Relaxed structures: Pnma SrHfO3(010) on Fd-3m CoAl2O4(100)

1 cell of SrHfO3(010) on 1 of CoAl2O4(100), with [001] along [011]; the film is strained by −1.0% and −1.3% in the plane and +0.8% along its normal. The learned potential PET-MAD placed the film on the substrate, for up to three pairs of terminations. DFT then relaxed up to 6 Å on each side of the interface, with the rest of the substrate held and the rest of the film rigid, and the same atoms of each slab alone.

The interface (18 Al, 9 Co, 10 Hf, 66 O and 10 Sr atoms), relaxed in r2SCAN+rVV10:
113
Lattice="5.7049 0 0 0 5.7049 0 0 0 53.76" pbc="T T F"
O 1.255 5.503 7.416
O 4.094 4.053 7.935
Al 5.629 4.783 8.082
Co 2.711 5.496 8.574
O 5.605 1.723 9.59
Al 4.186 2.963 9.629
O 2.789 1.593 9.744
O 0.092 4.169 9.758
Al 1.334 2.791 9.98
O 2.704 4.104 9.994
Co 5.703 0.186 10.8
O 4.093 2.849 11.65
Al 2.878 1.41 11.789
O 1.567 2.779 11.788
Al 2.834 4.267 11.827
O 1.576 0.01 11.921
O 4.118 0 11.909
Co 5.631 2.852 12.831
O 2.852 1.263 13.709
O 2.852 4.442 13.709
Al 1.426 0 13.825
Al 4.279 0 13.825
O 0 1.263 13.94
O 0 4.442 13.94
Co 2.852 2.852 14.833
O 1.263 0 15.726
O 4.442 0 15.726
Al 0 1.426 15.842
Al 0 4.279 15.842
O 1.263 2.852 15.957
O 4.442 2.852 15.957
Co 2.852 0 16.85
O 0 1.59 17.743
O 0 4.115 17.743
Al 1.426 2.852 17.858
Al 4.279 2.852 17.858
O 2.852 1.59 17.974
O 2.852 4.115 17.974
Co 0 0 18.867
O 1.59 2.852 19.76
O 4.115 2.852 19.76
Al 2.852 1.426 19.875
Al 2.852 4.279 19.875
O 1.59 0 19.991
O 4.115 0 19.991
Co 0.004 2.87 20.86
O 2.85 1.279 21.797
O 2.85 4.428 21.802
Al 4.258 0.01 21.891
O -0.001 1.257 21.937
Al 1.437 5.696 21.89
O 5.676 4.457 21.976
Co 2.848 2.851 23.043
O 1.226 0.012 23.834
O 4.47 0.037 23.783
Al 0.041 1.473 23.764
Al 5.68 4.267 23.833
O 1.15 2.898 23.895
O 4.49 2.777 24.233
Co 2.84 0.117 24.986
O 2.583 1.69 26.025
O 3.693 4.525 26.019
Al 3.926 2.799 26.074
O 5.339 2.769 27.159
O 0.29 0.075 27.745
Hf 1.414 1.786 27.843
Hf 4.262 4.82 27.997
O 2.773 3.301 28.247
O 2.968 0.497 28.462
O 0.985 1.892 29.88
Sr 1.464 4.774 29.921
Sr 4.195 1.996 29.966
O 4.709 4.476 29.954
O 3.015 0.578 31.66
O 2.636 3.437 31.722
Hf 1.389 1.822 31.958
Hf 4.259 4.665 31.993
O 0.18 0.187 32.235
O 5.476 3.036 32.321
Sr 4.269 1.667 34.021
O 1.77 1.876 34.022
Sr 1.364 4.522 34.022
O 3.875 4.77 34.022
O 0.183 0.165 35.805
O 5.453 3.025 35.781
Hf 1.389 1.812 36.074
Hf 4.24 4.665 36.074
O 2.593 3.46 36.345
O 3.033 0.603 36.368
O 1.009 1.747 38.128
Sr 4.213 1.958 38.127
O 4.606 4.562 38.128
Sr 1.412 4.808 38.127
O 3.035 0.606 39.89
O 2.593 3.462 39.911
Hf 1.389 1.813 40.18
Hf 4.241 4.666 40.18
O 0.182 0.167 40.451
O 5.452 3.025 40.476
Sr 4.253 1.663 42.216
O 1.742 1.894 42.226
Sr 1.372 4.514 42.214
O 3.887 4.763 42.226
O 0.249 0.097 44.062
O 5.38 2.95 44.059
Hf 1.402 1.823 44.324
Hf 4.226 4.677 44.322
O 3.116 0.688 44.532
O 2.513 3.54 44.528
Sr 4.347 2.002 46.215
Sr 1.282 4.852 46.217
O 1.07 1.676 46.339
O 4.556 4.526 46.339

The strained slab of Pnma SrHfO3(010) alone (10 Hf, 30 O and 10 Sr atoms), relaxed in r2SCAN+rVV10:
50
Lattice="5.7049 0 0 0 5.7049 0 0 0 32" pbc="T T F"
O 5.497 3.101 6.649
O 0.056 0.248 6.677
Hf 1.292 1.821 6.965
Hf 4.262 4.668 6.965
O 2.857 0.454 7.161
O 2.695 3.308 7.165
Sr 4.149 1.9 8.801
Sr 1.406 4.757 8.808
O 0.975 1.767 8.912
O 4.578 4.597 8.913
O 2.997 0.599 10.657
O 2.555 3.453 10.68
Hf 1.355 1.796 10.975
Hf 4.199 4.649 10.975
O 0.137 0.165 11.248
O 5.419 3.021 11.267
Sr 4.226 1.655 13.008
O 1.727 1.865 13.009
Sr 1.321 4.51 13.009
O 3.832 4.759 13.009
O 0.14 0.153 14.792
O 5.41 3.014 14.768
Hf 1.346 1.801 15.061
Hf 4.197 4.654 15.061
O 2.55 3.448 15.332
O 2.99 0.591 15.356
O 0.966 1.735 17.115
Sr 4.17 1.947 17.114
O 4.563 4.55 17.115
Sr 1.369 4.797 17.114
O 2.992 0.594 18.877
O 2.55 3.451 18.898
Hf 1.346 1.801 19.167
Hf 4.198 4.654 19.167
O 0.139 0.155 19.438
O 5.41 3.014 19.463
Sr 4.21 1.652 21.203
O 1.699 1.882 21.213
Sr 1.329 4.503 21.201
O 3.844 4.751 21.214
O 0.206 0.085 23.049
O 5.337 2.938 23.047
Hf 1.359 1.811 23.311
Hf 4.183 4.665 23.309
O 3.074 0.676 23.52
O 2.47 3.528 23.515
Sr 4.304 1.991 25.202
Sr 1.24 4.84 25.204
O 1.028 1.664 25.326
O 4.513 4.515 25.326

The interface (18 Al, 9 Co, 10 Hf, 66 O and 10 Sr atoms), relaxed in r2SCAN+rVV10:
113
Lattice="5.7049 0 0 0 5.7049 0 0 0 51.84" pbc="T T F"
O 1.215 5.287 6.504
O 4.208 3.502 6.994
Al 5.591 4.462 7.082
Co 2.369 5.655 7.893
Al 4.192 2.875 8.716
O 5.655 1.711 8.803
O 2.759 1.579 8.925
O 0.076 4.184 8.857
Al 1.321 2.836 9.143
O 2.737 4.114 9.081
Co 5.692 0.146 9.924
O 4.084 2.843 10.785
Al 2.868 1.418 10.945
O 1.577 2.819 10.93
Al 2.855 4.276 10.945
O 4.117 0.002 11.044
O 1.582 0.011 11.053
Co 5.626 2.852 11.961
O 2.852 1.263 12.842
O 2.852 4.442 12.842
Al 1.426 0 12.958
Al 4.279 0 12.958
O 0 1.263 13.074
O 0 4.442 13.074
Co 2.852 2.852 13.967
O 1.263 0 14.86
O 4.442 0 14.86
Al 0 1.426 14.975
Al 0 4.279 14.975
O 1.263 2.852 15.091
O 4.442 2.852 15.091
Co 2.852 0 15.983
O 0 1.59 16.876
O 0 4.115 16.876
Al 1.426 2.852 16.992
Al 4.279 2.852 16.992
O 2.852 1.59 17.108
O 2.852 4.115 17.108
Co 0 0 18
O 1.59 2.852 18.893
O 4.115 2.852 18.893
Al 2.852 1.426 19.009
Al 2.852 4.279 19.009
O 1.59 0 19.125
O 4.115 0 19.125
Co 0.005 2.807 20.022
O 2.842 1.27 20.922
O 2.84 4.433 20.919
Al 4.272 0.022 21.008
Al 1.425 5.699 21.027
O 5.689 4.437 21.097
O 0.02 1.239 21.18
Co 2.762 2.845 22.106
Al 5.622 4.193 22.929
O 4.419 5.669 22.868
O 1.255 5.637 23.029
O 1.14 2.887 23.127
Al 0.021 1.409 23.165
O 4.37 2.764 23.247
Co 2.878 5.265 23.969
O 5.56 1.46 25.017
O 4.197 4.463 25.042
Al 4.265 2.667 25.218
O 2.754 2.495 26.186
O 2.005 5.545 26.744
Hf 0.98 1.595 26.769
O 5.223 3.137 27.036
Hf 3.806 4.724 27.018
O 5.088 0.368 27.521
O 1.326 1.817 28.855
Sr 3.838 1.878 28.949
Sr 0.882 4.593 28.908
O 3.351 4.319 28.957
O 5.003 0.459 30.662
O 5.393 3.312 30.719
Hf 0.933 1.692 30.935
Hf 3.773 4.538 30.99
O 2.132 0.051 31.195
O 2.547 2.91 31.32
Sr 3.759 1.541 33.011
O 0.553 1.75 33.012
Sr 0.959 4.395 33.012
O 4.153 4.644 33.013
O 2.14 0.039 34.795
O 2.575 2.899 34.771
Hf 0.934 1.686 35.064
Hf 3.788 4.539 35.064
O 5.435 3.334 35.335
O 4.995 0.476 35.359
O 1.314 1.62 37.118
Sr 3.815 1.832 37.117
O 3.422 4.435 37.118
Sr 0.911 4.682 37.117
O 4.993 0.48 38.88
O 5.435 3.336 38.901
Hf 0.934 1.687 39.17
Hf 3.787 4.54 39.17
O 2.141 0.04 39.441
O 2.575 2.899 39.467
Sr 3.775 1.537 41.206
O 0.581 1.768 41.216
Sr 0.951 4.388 41.205
O 4.141 4.636 41.217
O 2.648 2.823 43.05
O 2.074 5.675 43.052
Hf 0.921 1.696 43.314
Hf 3.802 4.551 43.312
O 4.911 0.561 43.523
O 5.515 3.413 43.518
Sr 3.681 1.876 45.205
Sr 1.041 4.726 45.207
O 1.253 1.549 45.329
O 3.471 4.4 45.329

The interface (18 Al, 9 Co, 10 Hf, 66 O and 10 Sr atoms), relaxed in r2SCAN+rVV10:
113
Lattice="5.7049 0 0 0 5.7049 0 0 0 53.76" pbc="T T F"
O 1.255 5.503 7.436
O 4.094 4.053 7.956
Al 5.629 4.783 8.103
Co 2.711 5.496 8.595
O 5.605 1.723 9.611
Al 4.186 2.963 9.65
O 2.789 1.593 9.765
O 0.092 4.169 9.779
Al 1.334 2.791 10.001
O 2.704 4.104 10.014
Co 5.703 0.186 10.82
O 4.093 2.849 11.67
Al 2.878 1.41 11.809
O 1.567 2.779 11.809
Al 2.834 4.267 11.847
O 1.576 0.01 11.942
O 4.118 0 11.929
Co 5.631 2.852 12.852
O 2.852 1.263 13.73
O 2.852 4.442 13.73
Al 1.426 0 13.845
Al 4.279 0 13.845
O 0 1.263 13.961
O 0 4.442 13.961
Co 2.852 2.852 14.854
O 1.263 0 15.747
O 4.442 0 15.747
Al 0 1.426 15.862
Al 0 4.279 15.862
O 1.263 2.852 15.978
O 4.442 2.852 15.978
Co 2.852 0 16.871
O 0 1.59 17.764
O 0 4.115 17.764
Al 1.426 2.852 17.879
Al 4.279 2.852 17.879
O 2.852 1.59 17.995
O 2.852 4.115 17.995
Co 0 0 18.888
O 1.59 2.852 19.781
O 4.115 2.852 19.781
Al 2.852 1.426 19.896
Al 2.852 4.279 19.896
O 1.59 0 20.012
O 4.115 0 20.012
Co 0 2.856 20.87
O 2.848 1.284 21.822
O 2.848 4.422 21.823
Al 4.246 0.003 21.925
Al 1.433 5.703 21.896
O 5.676 1.259 21.965
O 5.67 4.45 21.968
Co 2.871 2.852 23.094
O 1.219 0.004 23.783
O 4.487 0.004 23.843
Al 0.039 1.456 23.792
Al 0.02 4.261 23.8
O 1.171 2.87 23.937
O 4.541 2.836 24.287
Co 2.748 0.014 25.001
O 2.784 1.516 26.072
Al 3.874 2.826 26.058
O 3.076 4.315 26.142
O 4.731 2.665 27.565
Sr 1.391 3.001 27.732
Sr 4.142 0.091 27.834
O 0.818 5.471 27.751
O 2.573 1.557 29.402
O 2.957 4.377 29.452
Hf 1.298 5.637 29.666
Hf 4.196 2.779 29.775
O 5.379 1.139 30.049
O 0.108 3.972 30.065
O 1.704 0.02 31.789
Sr 1.301 2.615 31.794
O 3.798 2.834 31.771
Sr 4.195 5.481 31.805
O 0.114 3.985 33.538
O 5.384 1.125 33.562
Hf 4.178 2.772 33.831
Hf 1.327 5.625 33.831
O 2.534 1.563 34.125
O 2.974 4.42 34.102
Sr 4.155 0.063 35.884
O 4.558 2.707 35.885
Sr 1.354 2.918 35.884
O 0.961 5.522 35.885
O 2.532 1.566 37.647
O 2.974 4.422 37.667
Hf 4.178 2.773 37.937
Hf 1.326 5.626 37.937
O 5.385 1.127 38.208
O 0.115 3.985 38.233
O 1.692 0.025 39.991
Sr 1.298 2.627 39.989
O 3.797 2.836 39.99
Sr 4.203 5.482 39.99
O 0.114 3.985 41.749
O 5.384 1.125 41.773
Hf 4.171 2.765 42.031
Hf 1.332 5.618 42.031
O 2.516 1.582 42.337
O 2.988 4.436 42.315
O 4.539 2.728 44.089
O 0.966 5.556 44.089
Sr 4.128 0.027 44.198
Sr 1.379 2.876 44.205
O 2.645 1.444 45.854
O 2.859 4.297 45.851
Hf 4.238 2.789 46.042
Hf 1.268 5.637 46.041
O 5.438 1.181 46.303
O 0.066 4.033 46.334

The strained slab of Pnma SrHfO3(010) alone (10 Hf, 30 O and 10 Sr atoms), relaxed in r2SCAN+rVV10:
50
Lattice="5.7049 0 0 0 5.7049 0 0 0 32" pbc="T T F"
O 4.485 2.646 6.668
O 1.018 5.495 6.669
Sr 4.283 0.1 6.802
Sr 1.221 2.954 6.801
O 2.448 1.65 8.482
O 3.054 4.501 8.488
Hf 4.163 2.782 8.688
Hf 1.341 5.636 8.688
O 5.318 1.058 8.939
O 0.184 3.912 8.942
O 1.675 0.003 10.775
Sr 1.308 2.622 10.792
O 3.827 2.838 10.775
Sr 4.196 5.472 10.796
O 0.113 3.982 12.535
O 5.383 1.122 12.559
Hf 4.177 2.769 12.828
Hf 1.325 5.622 12.828
O 2.533 1.56 13.122
O 2.973 4.417 13.099
Sr 4.154 0.06 14.881
O 4.557 2.704 14.882
Sr 1.352 2.915 14.881
O 0.96 5.519 14.882
O 2.53 1.563 16.644
O 2.973 4.419 16.665
Hf 4.177 2.77 16.934
Hf 1.325 5.623 16.934
O 5.383 1.123 17.205
O 0.113 3.982 17.23
O 1.691 0.022 18.988
Sr 1.297 2.624 18.986
O 3.796 2.833 18.987
Sr 4.202 5.479 18.987
O 0.113 3.982 20.747
O 5.383 1.122 20.77
Hf 4.17 2.762 21.028
Hf 1.331 5.615 21.028
O 2.515 1.579 21.334
O 2.987 4.433 21.312
O 4.538 2.725 23.086
O 0.965 5.553 23.086
Sr 4.127 0.024 23.195
Sr 1.378 2.873 23.203
O 2.857 4.294 24.849
O 2.644 1.441 24.852
Hf 4.237 2.786 25.039
Hf 1.267 5.634 25.038
O 5.437 1.178 25.3
O 0.065 4.03 25.332
